Relaxed surfaces of Hf3GeO8 (P-43m)

Miller indices refer to the conventional cell with roughly a = 5.0 Å. A slab's termination, or an adsorbate's site, needn't be the most stable one. Unless it was free, the lattice is the bulk crystal's, which may come from another functional.

A (111) slab (4 Ge, 12 Hf and 32 O atoms), relaxed in r2SCAN with the first 20 atoms held:
48
Lattice="7.1223 0 0 3.5612 6.1681 0 0 0 25.7214" pbc="T T F"
O 2.106 1.216 10.939
O 5.016 1.216 10.939
O 3.561 3.736 10.939
Ge 3.561 2.056 11.533
Hf 7.122 2.056 11.533
Hf 5.342 5.14 11.533
Hf 8.903 5.14 11.533
O 0 0 11.821
O 5.7 3.291 12.406
O 8.545 3.291 12.406
O 7.122 5.755 12.406
O 3.561 2.056 13.315
O 7.122 1.68 13.847
O 5.016 5.328 13.847
O 9.228 5.328 13.847
Ge 0 0 14.441
Hf 3.561 0 14.441
Hf 1.781 3.084 14.441
Hf 5.342 3.084 14.441
O 7.122 4.112 14.729
O 0 0 7.59
O 5.633 3.252 8.079
O 8.611 3.252 8.079
O 7.122 5.831 8.079
Hf 1.722 0.994 8.643
Hf 5.401 0.994 8.643
O 3.561 2.056 8.64
Ge 7.122 4.112 8.586
Hf 3.561 4.18 8.643
O 7.122 1.63 9.55
O 4.973 5.353 9.55
O 9.272 5.353 9.55
O 7.122 4.112 10.404
O 2.141 1.236 15.325
O 4.981 1.236 15.325
O 3.561 3.695 15.325
O 0 0 16.205
O 5.646 3.259 16.675
O 8.599 3.259 16.675
O 7.122 5.817 16.675
Ge 7.122 4.112 16.995
Hf 1.72 0.993 17.379
Hf 5.402 0.993 17.379
Hf 3.561 4.182 17.379
O 3.561 2.056 17.919
O 7.122 1.693 18.173
O 5.027 5.322 18.173
O 9.217 5.322 18.173

A (210) slab (10 Ge, 30 Hf and 80 O atoms), relaxed in r2SCAN with the first 44 atoms held:
120
Lattice="10.0725 0 0 0 11.2614 0 0 0 26.2614" pbc="T T F"
O 1.029 1.792 11.133
O 6.065 1.792 11.133
O 1.512 6.98 11.328
O 6.548 6.98 11.328
O 4.007 7.628 11.544
O 9.043 7.628 11.544
O 3.524 1.576 11.781
O 8.56 1.576 11.781
Hf 2.518 3.378 12.005
Hf 7.554 3.378 12.005
Ge 0 9.009 12.005
Ge 5.036 9.009 12.005
O 3.524 5.181 12.228
O 8.56 5.181 12.228
O 4.007 10.39 12.465
O 9.043 10.39 12.465
O 1.512 11.038 12.681
O 6.548 11.038 12.681
O 1.029 4.965 12.876
O 6.065 4.965 12.876
Hf 0 1.126 13.131
Hf 5.036 1.126 13.131
Hf 2.518 6.757 13.131
Hf 7.554 6.757 13.131
O 1.029 8.549 13.385
O 6.065 8.549 13.385
O 1.512 2.476 13.581
O 6.548 2.476 13.581
O 4.007 3.124 13.797
O 9.043 3.124 13.797
O 3.524 8.333 14.033
O 8.56 8.333 14.033
Ge 0 4.505 14.257
Ge 5.036 4.505 14.257
Hf 2.518 10.135 14.257
Hf 7.554 10.135 14.257
O 3.524 0.676 14.48
O 8.56 0.676 14.48
O 4.007 5.885 14.717
O 9.043 5.885 14.717
O 1.512 6.533 14.933
O 6.548 6.533 14.933
O 1.029 0.46 15.128
O 6.065 0.46 15.128
O 8.434 5.146 7.126
O 2.986 3.112 7.177
Hf 2.215 1.377 7.663
O 8.881 7.993 7.735
O 1.091 10.987 7.672
O 1.042 5.549 7.814
Ge 9.552 6.338 7.775
O 3.71 8.621 7.991
O 6.408 8.797 8.15
O 6.041 2.976 8.303
O 0.954 2.523 8.592
Hf 2.429 4.382 8.647
Hf 7.284 4.485 8.666
O 1.038 8.041 8.703
Hf 10.015 9.66 8.673
Hf 5.007 9.925 8.737
O 6.175 6.117 8.929
O 6.056 0.421 9.15
O 3.538 0.931 9.066
O 9.052 0.634 9.414
O 3.502 5.988 9.362
O 8.837 6.107 9.467
Hf 7.371 7.791 9.527
Hf 2.763 7.887 9.545
Ge 5.158 2.085 9.554
O 8.369 9.594 9.85
Ge 9.854 2.099 9.888
O 3.924 3.44 10.041
O 8.803 3.502 10.036
O 3.479 9.756 10.148
O 1.416 4.328 10.439
O 6.487 4.271 10.571
O 6.01 9.444 10.596
O 0.88 9.783 10.588
Hf 7.484 0.016 10.751
Hf 5.046 5.642 10.803
Hf 0.028 5.71 11.037
Hf 2.538 11.26 11.017
Hf 7.575 2.253 15.245
Hf 5.065 7.804 15.224
Hf 2.448 2.236 15.51
Hf 0.01 7.871 15.459
O 5.916 3.73 15.673
O 0.974 4.07 15.666
O 1.451 9.242 15.69
O 6.452 9.186 15.822
O 8.515 3.758 16.114
O 3.767 10.012 16.226
O 8.96 10.073 16.221
Ge 4.818 0.153 16.374
O 3.333 3.919 16.412
Ge 0.122 0.168 16.708
Hf 7.799 5.627 16.716
Hf 2.335 5.722 16.735
O 4.016 1.619 16.847
O 3.8 7.407 16.795
O 8.539 7.526 16.899
O 1.02 1.831 17.111
O 8.574 1.321 17.195
O 1.139 7.397 17.332
Hf 10.043 3.588 17.525
Hf 4.978 3.854 17.588
O 6.074 5.473 17.558
Hf 2.248 9.029 17.596
Hf 7.465 9.132 17.614
O 5.99 10.991 17.669
O 1.005 10.538 17.959
O 1.372 4.716 18.112
O 8.747 4.893 18.27
O 6.078 7.965 18.447
O 3.845 5.521 18.527
Ge 4.516 7.175 18.486
Hf 7.251 0.875 18.599
O 6.128 2.527 18.589
O 3.397 8.367 19.135
O 8.022 10.402 19.084

A (100) slab (3 Ge, 9 Hf and 24 O atoms), relaxed in r2SCAN with the first 16 atoms held:
36
Lattice="5.0362 0 0 0 5.0362 0 0 0 29.6256" pbc="T T F"
O 1.029 1.029 12.053
O 4.007 4.007 12.053
O 3.524 1.512 12.536
O 1.512 3.524 12.536
Hf 2.518 0 13.542
Hf 0 2.518 13.542
O 1.512 1.512 14.548
O 3.524 3.524 14.548
O 4.007 1.029 15.031
O 1.029 4.007 15.031
Ge 0 0 16.06
Hf 2.518 2.518 16.06
O 1.029 1.029 17.089
O 4.007 4.007 17.089
O 3.524 1.512 17.572
O 1.512 3.524 17.572
O 3.855 1.181 7.507
O 1.181 3.855 7.507
Hf 2.518 0 8.447
Hf 0 2.518 8.447
O 1.509 1.509 9.34
O 3.527 3.527 9.34
O 3.971 1.065 10.095
O 1.065 3.971 10.095
Ge 0 0 11.035
Hf 2.518 2.518 11.007
Hf 2.518 0 18.575
Hf 0 2.518 18.575
O 1.526 1.526 19.491
O 3.511 3.511 19.491
O 3.961 1.075 20.284
O 1.075 3.961 20.284
Hf 2.518 2.518 21.044
Ge 0 0 21.309
O 1.163 1.163 22.01
O 3.874 3.874 22.01

A (211) slab (5 Ge, 15 Hf and 40 O atoms), relaxed in r2SCAN with the first 24 atoms held:
60
Lattice="7.1223 0 0 0 8.723 0 0 0 26.1204" pbc="T T F"
Hf 1.781 0 11.424
Hf 5.342 0 11.424
O 2.106 2.314 11.612
O 5.016 2.314 11.612
O 2.139 6.688 11.631
O 4.984 6.688 11.631
O 0 0.873 12.039
O 0 5.221 12.077
O 3.561 0.289 12.452
Hf 0 2.908 12.452
Ge 3.561 2.908 12.452
O 3.561 4.69 12.452
Hf 1.781 5.815 13.48
Hf 5.342 5.815 13.48
O 1.423 3.781 13.687
O 5.7 3.781 13.687
O 1.455 8.129 13.668
O 5.667 8.129 13.668
O 3.561 2.314 14.133
O 3.561 6.688 14.095
Ge 0 0 14.508
Hf 3.561 0 14.508
O 0 1.782 14.508
O 0 6.104 14.508
O 1.929 8.494 7.51
O 5.193 8.494 7.51
O 0 2.343 8.069
Ge 3.561 0.107 8.167
Hf 0 0.311 8.289
O 3.561 1.886 8.493
Hf 1.754 2.896 9.42
Hf 5.369 2.896 9.42
O 1.492 5.135 9.566
O 5.63 5.135 9.566
O 1.388 0.929 9.711
O 5.734 0.929 9.711
O 3.561 3.869 9.846
O 3.561 7.919 9.788
O 0 7.544 10.21
Ge 0 5.751 10.33
Hf 3.561 5.836 10.433
O 0 3.199 10.468
Hf 1.79 2.992 15.534
Hf 5.332 2.992 15.534
O 2.056 5.216 15.566
O 5.066 5.216 15.566
O 2.162 0.993 15.944
O 4.96 0.993 15.944
O 0 8.011 16.117
O 0 3.681 16.4
Ge 3.561 5.662 16.409
O 3.561 7.476 16.393
O 3.561 3.621 16.635
Hf 0 5.873 16.564
O 1.519 6.486 17.744
O 5.603 6.486 17.744
Hf 1.802 8.482 17.663
Hf 5.32 8.482 17.663
O 0 0.339 18.406
O 3.561 0.186 18.536

A (221) slab (7 Ge, 21 Hf and 56 O atoms), relaxed in r2SCAN with the first 36 atoms held:
84
Lattice="7.1223 0 0 3.5612 10.6835 0 0 0 27.219" pbc="T T F"
O 5.7 4.987 11.325
O 8.545 4.987 11.325
O 3.561 9.765 11.471
Hf 1.781 0.594 11.661
Hf 5.342 0.594 11.661
O 7.122 1.661 11.658
O 5.016 7.339 12.157
O 9.228 7.339 12.157
O 3.561 1.423 12.333
O 3.561 4.046 12.536
Ge 3.561 8.309 12.5
Hf 7.122 8.309 12.5
O 5.7 9.735 13.004
O 8.545 9.735 13.004
O 7.122 3.829 13.15
Hf 1.781 5.342 13.339
Hf 5.342 5.342 13.339
O 7.122 6.409 13.337
O 1.455 1.404 13.836
O 5.667 1.404 13.836
O 3.561 6.171 14.012
Hf 3.561 2.374 14.179
Ge 7.122 2.374 14.179
O 3.561 8.794 14.215
O 2.139 3.8 14.683
O 4.984 3.8 14.683
O 7.122 8.578 14.828
O 3.561 0.474 15.016
Hf 5.342 10.09 15.018
Hf 8.903 10.09 15.018
O 5.667 6.152 15.514
O 8.578 6.152 15.514
O 7.122 0.236 15.691
O 7.122 2.859 15.894
Hf 3.561 7.122 15.857
Ge 7.122 7.122 15.857
O 7.122 0.324 7.616
O 3.561 2.535 7.848
O 3.561 0.163 8.165
Hf 1.818 1.616 8.381
Hf 5.304 1.616 8.381
O 7.122 2.685 8.749
O 5.627 8.467 8.855
O 8.617 8.467 8.855
Hf 3.561 9.533 9.12
O 7.122 5.459 9.204
Ge 7.122 9.381 9.155
O 1.43 0.206 9.719
O 5.692 0.206 9.719
O 3.561 7.524 9.697
O 3.561 5.133 9.798
Hf 5.41 6.54 9.989
Hf 8.835 6.54 9.989
O 2.144 2.615 10.311
O 4.978 2.615 10.311
Hf 7.122 3.657 10.629
O 7.122 7.405 10.723
Ge 3.561 3.664 10.76
O 7.122 9.97 10.867
O 4.96 8.55 16.374
O 9.285 8.55 16.374
O 3.561 2.564 16.643
Hf 1.72 4.005 16.83
Hf 5.403 4.005 16.83
O 3.561 5.201 16.896
O 2.038 0.19 17.039
O 5.084 0.19 17.039
O 7.122 4.995 17.428
Ge 3.561 0.967 17.515
Hf 7.122 1.224 17.501
O 7.122 7.731 17.532
O 1.423 2.495 18.072
O 5.699 2.495 18.072
O 3.561 7.507 18.154
Hf 5.321 9.039 18.35
Hf 8.923 9.039 18.35
Ge 3.561 5.833 18.696
O 3.561 10.13 18.694
O 7.122 10.285 18.861
O 1.982 5.172 18.954
O 5.141 5.172 18.954
Hf 7.122 6.366 19.084
O 5.768 7.7 19.696
O 8.476 7.7 19.696
